Relaxed structures from a DFT study of gaseous SnMeF; name: fluoro(methyl)tin

They can include metastable forms and fragments. An ion may have rearranged or come apart. Learned potentials proposed many of the starting structures.

The neutral form of SnMeF (1 C, 1 F, 3 H and 1 Sn atoms, singlet), relaxed in ωB97X-D3(BJ):
6
pbc="F F F"
Sn -1.382 -0.901 0.082
C 0.16 0.588 -0.205
H 0.613 0.819 0.764
H 0.947 0.168 -0.839
H -0.21 1.511 -0.658
F -0.127 -2.185 0.855

The cation of SnMeF (1 C, 1 F, 3 H and 1 Sn atoms, charge +1, doublet), relaxed in ωB97X-D3(BJ):
6
pbc="F F F"
Sn -1.273 -0.967 0.305
C 0.211 0.713 -0.237
H 0.573 0.971 0.759
H 0.901 0.128 -0.847
H -0.369 1.476 -0.748
F -0.042 -2.322 0.767

The anion of SnMeF (1 C, 1 F, 3 H and 1 Sn atoms, charge -1, doublet), relaxed in ωB97X-D3(BJ):
6
pbc="F F F"
Sn -1.381 -0.972 0.176
C 0.141 0.606 -0.215
H 0.623 0.913 0.719
H 0.911 0.228 -0.894
H -0.328 1.486 -0.672
F 0.035 -2.262 0.886
